Relaxed structures: Fm-3m SrF2(111) on Cmcm MgTi2O5(001)

5 cells of SrF2(111) on 4 of MgTi2O5(001), with [1-21] along [310]; the film is strained by +4.8% and −4.3% in the plane and +0.1% along its normal. The learned potential PET-MAD placed the film on the substrate, for up to three pairs of terminations. DFT then relaxed up to 6 Å on each side of the interface, with the rest of the substrate held and the rest of the film rigid, and the same atoms of each slab alone.

The interface (60 F, 16 Mg, 80 O, 30 Sr and 32 Ti atoms), relaxed in r2SCAN+rVV10:
218
Lattice="5.5974 4.8526 0 -3.7316 9.7051 0 0 0 51.84" pbc="T T F"
O 1.867 2.626 6.784
O 0.001 7.479 6.784
O 3.733 7.479 6.784
O 1.867 12.331 6.784
Mg 0 2.023 6.909
Mg -1.866 6.875 6.909
Mg 1.865 6.875 6.909
Mg 0 11.728 6.909
O -0.001 0.435 8
O -1.867 5.288 8
O 1.864 5.288 8
O -0.001 10.14 8
Ti 1.865 3.538 8.478
Ti -0.001 8.39 8.478
Ti 3.731 8.39 8.478
Ti 1.865 13.243 8.478
O -0.002 3.073 8.635
O -1.867 7.925 8.635
O 1.864 7.925 8.635
O -0.001 12.778 8.635
O 1.865 1.778 9.811
O -0.001 6.631 9.811
O 3.731 6.631 9.811
O 1.865 11.483 9.811
Ti 0.002 1.262 9.878
Ti -1.863 6.115 9.878
Ti 1.868 6.115 9.878
Ti 0.002 10.968 9.878
O 1.866 4.399 10.322
O 0 9.252 10.322
O 3.732 9.252 10.322
O 1.866 14.105 10.322
O 0 2.116 11.683
Mg 1.866 2.945 11.683
O -1.866 6.968 11.683
O 1.866 6.968 11.683
Mg 0 7.798 11.683
Mg 3.732 7.798 11.683
O 0 11.821 11.683
Mg 1.866 12.65 11.683
O 1.866 4.396 13.043
O 0 9.249 13.043
O 3.732 9.249 13.043
O 1.866 14.102 13.043
Ti 0 1.293 13.508
Ti -1.866 6.145 13.508
Ti 1.866 6.145 13.508
Ti 0 10.998 13.508
O 1.866 1.808 13.553
O 0 6.661 13.553
O 3.732 6.661 13.553
O 1.866 11.513 13.553
O 0 3.044 14.797
Ti 1.866 3.56 14.841
O -1.866 7.897 14.797
O 1.866 7.897 14.797
Ti 0 8.412 14.841
Ti 3.732 8.412 14.841
O 0 12.749 14.797
Ti 1.866 13.265 14.841
O 0 0.456 15.307
O -1.866 5.309 15.307
O 1.866 5.309 15.307
O 0 10.161 15.307
Mg 0 1.907 16.667
O 1.866 2.737 16.667
Mg -1.866 6.76 16.667
Mg 1.866 6.76 16.667
O 0 7.589 16.667
O 3.732 7.589 16.667
Mg 0 11.613 16.667
O 1.866 12.442 16.667
O 0 0.456 18.027
O -1.866 5.309 18.027
O 1.866 5.309 18.027
O 0 10.161 18.027
O 0 3.044 18.537
Ti 1.866 3.56 18.493
O -1.866 7.897 18.537
O 1.866 7.897 18.537
Ti 0 8.412 18.493
Ti 3.732 8.412 18.493
O 0 12.749 18.537
Ti 1.866 13.265 18.493
Ti 0 1.293 19.826
O 1.866 1.808 19.782
Ti -1.866 6.145 19.826
Ti 1.866 6.145 19.826
O 0 6.661 19.782
O 3.732 6.661 19.782
Ti 0 10.998 19.826
O 1.866 11.513 19.782
O 1.866 4.396 20.292
O 0 9.249 20.292
O 3.732 9.249 20.292
O 1.866 14.102 20.292
Mg 1.876 2.93 21.637
O 1.863 6.974 21.629
Mg -0.013 7.793 21.635
Mg 3.744 7.773 21.613
Mg 1.858 12.634 21.644
O 0.02 2.073 21.673
O -1.881 6.967 21.663
O 0.001 11.805 21.673
O 3.788 9.31 22.919
O 1.905 4.414 22.984
O -0.058 9.3 22.988
O 1.838 14.08 23.041
Ti 0.017 1.294 23.54
O 1.871 1.793 23.529
Ti 1.867 6.208 23.508
O 3.755 6.612 23.464
O -0.01 6.658 23.481
O 1.855 11.483 23.546
Ti -1.856 6.19 23.556
Ti -0.017 11.021 23.563
O 1.871 8.027 24.457
O 0.021 3.041 24.632
Ti 3.774 8.423 24.571
Ti 1.844 3.628 24.682
O -1.839 7.936 24.723
Ti 0.031 8.431 24.68
Ti 1.861 13.222 24.737
O -0.051 12.774 24.838
O 1.779 5.362 25.232
O -1.789 5.212 25.303
O -0.036 10.108 25.345
O 0.051 0.337 25.387
F 3.548 7.481 26.238
F 1.975 12.074 26.402
F 0.217 7.644 26.54
F 1.622 3.267 26.715
Sr 0.588 5.415 27.489
Sr -0.175 11.824 27.471
Sr -1.867 8.445 27.645
Sr 4.911 6.235 27.652
Sr 2.519 9.104 27.653
F -1.646 6.141 28.319
F -2.182 10.742 28.333
F -0.736 3.627 28.441
F 2.472 6.682 28.408
F 0.273 9.637 28.367
F 1.284 13.619 28.366
F 0.792 5.253 29.997
F -0.371 12.084 29.969
F 4.843 6.197 30.112
F -1.839 8.209 30.057
F 2.302 9.16 30.07
Sr 1.067 2.938 30.822
Sr -1.468 5.872 30.854
Sr 2.61 6.848 30.878
Sr -0.005 9.789 30.868
Sr 1.478 13.642 30.88
F -1.14 3.591 31.695
F 2.965 4.562 31.695
F 0.353 7.473 31.695
F -2.26 10.385 31.695
F 1.845 11.355 31.695
F 1.137 3.003 33.348
F -1.475 5.914 33.348
F 2.629 6.885 33.348
F 0.017 9.796 33.348
F 1.51 13.678 33.348
Sr -1.121 3.621 34.191
Sr 2.984 4.592 34.191
Sr 0.371 7.503 34.191
Sr -2.241 10.415 34.191
Sr 1.864 11.385 34.191
F 0.726 5.209 35.033
F 4.83 6.179 35.033
F -1.886 8.12 35.033
F 2.218 9.091 35.033
F -0.394 12.002 35.033
F -1.102 3.65 36.686
F 3.003 4.62 36.686
F 0.39 7.532 36.686
F -2.222 10.443 36.686
F 1.883 11.414 36.686
Sr 0.745 5.239 37.529
Sr 4.849 6.209 37.529
Sr -1.867 8.15 37.529
Sr 2.237 9.121 37.529
Sr -0.375 12.032 37.529
F 1.099 2.944 38.371
F -1.513 5.856 38.371
F 2.591 6.826 38.371
F -0.021 9.738 38.371
F 1.472 13.62 38.371
F 0.764 5.267 40.024
F 4.868 6.238 40.024
F -1.849 8.179 40.024
F 2.256 9.149 40.024
F -0.356 12.061 40.024
Sr 1.113 2.973 40.867
Sr -1.499 5.885 40.867
Sr 2.605 6.856 40.867
Sr -0.007 9.767 40.867
Sr 1.486 13.649 40.867
F -1.139 3.591 41.717
F 2.966 4.561 41.717
F 0.353 7.473 41.717
F -2.259 10.384 41.717
F 1.846 11.355 41.717
F 1.151 3.015 43.343
F -1.462 5.927 43.343
F 2.643 6.897 43.343
F 0.031 9.809 43.343
F 1.524 13.691 43.343
Sr -1.107 3.635 44.189
Sr 2.998 4.606 44.189
Sr 0.386 7.517 44.189
Sr -2.226 10.429 44.189
Sr 1.878 11.399 44.189
F 0.765 5.249 45.015
F 4.87 6.22 45.015
F -1.847 8.161 45.015
F 2.257 9.131 45.015
F -0.355 12.043 45.015

The strained slab of Fm-3m SrF2(111) alone (60 F and 30 Sr atoms), relaxed in r2SCAN+rVV10:
90
Lattice="5.5974 4.8526 0 -3.7316 9.7051 0 0 0 32" pbc="T T F"
F -1.141 3.595 6.846
F 2.969 4.564 6.847
F 0.353 7.474 6.845
F -2.254 10.389 6.845
F 1.845 11.357 6.845
Sr 0.734 5.208 7.672
Sr 4.837 6.179 7.672
Sr -1.879 8.12 7.67
Sr 2.224 9.091 7.671
Sr -0.389 12 7.67
F 1.087 2.915 8.517
F -1.525 5.825 8.516
F 2.579 6.797 8.515
F -0.034 9.706 8.517
F 1.461 13.588 8.515
F 0.763 5.256 10.143
F 4.868 6.226 10.142
F -1.85 8.166 10.141
F 2.257 9.137 10.143
F -0.358 12.048 10.141
Sr 1.115 2.96 10.99
Sr -1.496 5.872 10.991
Sr 2.608 6.843 10.992
Sr -0.005 9.754 10.991
Sr 1.488 13.635 10.992
F -1.139 3.58 11.835
F 2.965 4.551 11.835
F 0.353 7.462 11.835
F -2.259 10.374 11.835
F 1.846 11.344 11.835
F 1.137 2.992 13.488
F -1.475 5.903 13.488
F 2.63 6.874 13.488
F 0.018 9.785 13.488
F 1.511 13.667 13.488
Sr -1.12 3.61 14.331
Sr 2.984 4.581 14.331
Sr 0.372 7.492 14.331
Sr -2.24 10.404 14.331
Sr 1.865 11.374 14.331
F 0.726 5.198 15.173
F 4.831 6.168 15.173
F -1.886 8.11 15.173
F 2.219 9.08 15.173
F -0.393 11.992 15.173
F -1.101 3.639 16.826
F 3.003 4.609 16.826
F 0.391 7.521 16.826
F -2.221 10.432 16.826
F 1.884 11.403 16.826
Sr 0.745 5.228 17.669
Sr 4.85 6.198 17.669
Sr -1.867 8.139 17.669
Sr 2.238 9.11 17.669
Sr -0.374 12.021 17.669
F 1.1 2.933 18.511
F -1.513 5.845 18.511
F 2.592 6.815 18.511
F -0.02 9.727 18.511
F 1.473 13.609 18.511
F 0.764 5.256 20.164
F 4.869 6.227 20.164
F -1.848 8.168 20.164
F 2.257 9.138 20.164
F -0.355 12.05 20.164
Sr 1.113 2.962 21.007
Sr -1.499 5.874 21.007
Sr 2.606 6.845 21.007
Sr -0.006 9.756 21.007
Sr 1.486 13.638 21.007
F -1.138 3.58 21.857
F 2.966 4.55 21.857
F 0.354 7.462 21.857
F -2.258 10.373 21.857
F 1.847 11.344 21.857
F 1.151 3.004 23.483
F -1.461 5.916 23.483
F 2.644 6.886 23.483
F 0.032 9.798 23.483
F 1.524 13.68 23.483
Sr -1.106 3.624 24.329
Sr 2.999 4.595 24.329
Sr 0.386 7.506 24.329
Sr -2.226 10.418 24.329
Sr 1.879 11.388 24.329
F 0.766 5.238 25.155
F 4.87 6.209 25.155
F -1.847 8.15 25.155
F 2.258 9.12 25.155
F -0.354 12.032 25.155

The interface (60 F, 16 Mg, 80 O, 30 Sr and 32 Ti atoms), relaxed in r2SCAN+rVV10:
218
Lattice="5.5974 4.8526 0 -3.7316 9.7051 0 0 0 51.84" pbc="T T F"
O 1.865 4.427 6.586
O -0.001 9.279 6.586
O 3.731 9.279 6.586
O 1.865 14.132 6.586
O 1.866 1.772 7.065
O 0 6.624 7.065
O 3.732 6.624 7.065
O 1.866 11.477 7.065
Ti -0.002 1.22 7.235
Ti -1.867 6.073 7.235
Ti 1.864 6.073 7.235
Ti -0.002 10.925 7.235
Ti 1.864 3.481 8.248
Ti -0.001 8.333 8.248
Ti 3.73 8.333 8.248
Ti 1.864 13.186 8.248
O 0 3.031 8.326
O -1.866 7.883 8.326
O 1.866 7.883 8.326
O 0 12.736 8.326
O -0.001 0.427 8.873
O -1.867 5.279 8.873
O 1.864 5.279 8.873
O -0.001 10.132 8.873
Mg 0 1.929 10.232
O 1.866 2.743 10.18
Mg -1.866 6.782 10.232
Mg 1.865 6.782 10.232
O 0 7.596 10.18
O 3.732 7.596 10.18
Mg 0 11.634 10.232
O 1.866 12.448 10.18
O 0 0.456 11.556
O -1.866 5.309 11.556
O 1.866 5.309 11.556
O 0 10.161 11.556
Ti 1.866 3.56 12.022
Ti 0 8.412 12.022
Ti 3.732 8.412 12.022
Ti 1.866 13.265 12.022
O 0 3.044 12.066
O -1.866 7.897 12.066
O 1.866 7.897 12.066
O 0 12.749 12.066
O 1.866 1.808 13.311
O 0 6.661 13.311
O 3.732 6.661 13.311
O 1.866 11.513 13.311
Ti 0 1.293 13.355
Ti -1.866 6.145 13.355
Ti 1.866 6.145 13.355
Ti 0 10.998 13.355
O 1.866 4.396 13.821
O 0 9.249 13.821
O 3.732 9.249 13.821
O 1.866 14.102 13.821
O 0 2.116 15.18
Mg 1.866 2.945 15.18
O -1.866 6.968 15.18
O 1.866 6.968 15.18
Mg 0 7.798 15.18
Mg 3.732 7.798 15.18
O 0 11.821 15.18
Mg 1.866 12.65 15.18
O 1.866 4.396 16.54
O 0 9.249 16.54
O 3.732 9.249 16.54
O 1.866 14.102 16.54
Ti 0 1.293 17.006
Ti -1.866 6.145 17.006
Ti 1.866 6.145 17.006
Ti 0 10.998 17.006
O 1.866 1.808 17.05
O 0 6.661 17.05
O 3.732 6.661 17.05
O 1.866 11.513 17.05
O 0 3.044 18.295
Ti 1.866 3.56 18.339
O -1.866 7.897 18.295
O 1.866 7.897 18.295
Ti 0 8.412 18.339
Ti 3.732 8.412 18.339
O 0 12.749 18.295
Ti 1.866 13.265 18.339
O 0 0.456 18.805
O -1.866 5.309 18.805
O 1.866 5.309 18.805
O 0 10.161 18.805
Mg 0.004 1.871 20.218
O 1.869 2.734 20.16
Mg -1.871 6.765 20.168
Mg 1.87 6.764 20.164
O -0.003 7.591 20.169
O 3.736 7.583 20.159
Mg -0.003 11.6 20.187
O 1.862 12.467 20.19
O -1.864 5.301 21.497
O 1.903 5.326 21.51
O -0.017 10.118 21.525
O -0.004 0.432 21.633
O 0.006 3.097 22.016
Ti 1.854 3.601 21.952
O 1.878 7.907 22.049
Ti 0.007 8.397 21.979
Ti 3.76 8.433 21.956
Ti 1.844 13.25 22.007
O -1.873 7.895 22.065
O -0.009 12.753 22.051
O 1.842 1.801 23.215
O 0.018 6.628 23.239
O 1.839 11.472 23.225
Ti -1.867 6.162 23.323
O 3.776 6.659 23.281
Ti 1.915 6.199 23.353
Ti -0.058 10.973 23.352
Ti 0.026 1.275 23.489
O 1.894 4.451 23.77
O 3.725 9.271 23.78
O -0.036 9.224 23.853
O 1.847 14.093 24.01
Mg 1.955 3.007 24.997
Mg -0.019 7.651 24.99
Mg 3.787 7.814 25.002
Mg 1.822 12.369 25.015
O 0.07 2.309 25.126
O -1.877 6.894 25.104
O 1.91 7.053 25.129
O -0.085 11.736 25.079
F 2.295 4.207 26.597
F 3.85 8.634 26.803
F -0.122 7.967 26.92
F 1.581 11.897 26.954
F -2.717 10.576 27.347
Sr -1.923 6.177 27.632
Sr -0.393 10.281 27.596
Sr 1.997 7.089 27.679
Sr 0.461 3.111 27.78
Sr 4.713 4.273 27.88
F 0.29 5.489 28.48
F 1.787 9.45 28.478
F 4.174 6.5 28.58
F -2.359 8.339 28.646
F 2.91 2.713 28.665
F -0.516 10.018 30.148
F 0.514 3.174 30.232
F -2.011 6.062 30.196
F 2.006 7.081 30.203
F 4.681 4.204 30.282
Sr -2.373 8.393 31.042
Sr 1.708 9.389 31.014
Sr 2.808 2.556 31.084
Sr 0.206 5.487 31.057
Sr 4.278 6.466 31.099
F 0.969 0.984 31.898
F 2.461 4.866 31.898
F -0.151 7.778 31.898
F 3.954 8.748 31.898
F 1.342 11.66 31.898
F 2.797 2.543 33.552
F 0.185 5.455 33.552
F 4.289 6.425 33.552
F -2.427 8.366 33.552
F 1.677 9.337 33.552
Sr 0.95 0.954 34.395
Sr 2.443 4.836 34.395
Sr -0.169 7.748 34.395
Sr 3.935 8.718 34.395
Sr 1.323 11.63 34.395
F 0.596 3.249 35.237
F 4.7 4.219 35.237
F -2.016 6.16 35.237
F 2.088 7.131 35.237
F -0.524 10.042 35.237
F 0.931 0.926 36.89
F 2.424 4.808 36.89
F -0.189 7.719 36.89
F 3.916 8.69 36.89
F 1.304 11.601 36.89
Sr 0.577 3.219 37.733
Sr 4.682 4.189 37.733
Sr -2.035 6.13 37.733
Sr 2.069 7.101 37.733
Sr -0.543 10.012 37.733
F 2.835 2.602 38.575
F 0.222 5.513 38.575
F 4.327 6.484 38.575
F -2.39 8.425 38.575
F 1.715 9.395 38.575
F 0.558 3.19 40.228
F 4.662 4.161 40.228
F -2.054 6.102 40.228
F 2.05 7.072 40.228
F -0.562 9.984 40.228
Sr 2.821 2.573 41.071
Sr 0.209 5.484 41.071
Sr 4.314 6.455 41.071
Sr -2.403 8.396 41.071
Sr 1.701 9.366 41.071
F 0.968 0.985 41.921
F 2.461 4.867 41.921
F -0.152 7.779 41.921
F 3.953 8.749 41.921
F 1.341 11.661 41.921
F 2.783 2.531 43.546
F 0.171 5.442 43.546
F 4.276 6.413 43.546
F -2.441 8.354 43.546
F 1.663 9.324 43.546
Sr 0.936 0.94 44.393
Sr 2.428 4.822 44.393
Sr -0.184 7.734 44.393
Sr 3.921 8.704 44.393
Sr 1.309 11.616 44.393
F 0.556 3.208 45.219
F 4.661 4.179 45.219
F -2.056 6.12 45.219
F 2.049 7.09 45.219
F -0.563 10.002 45.219
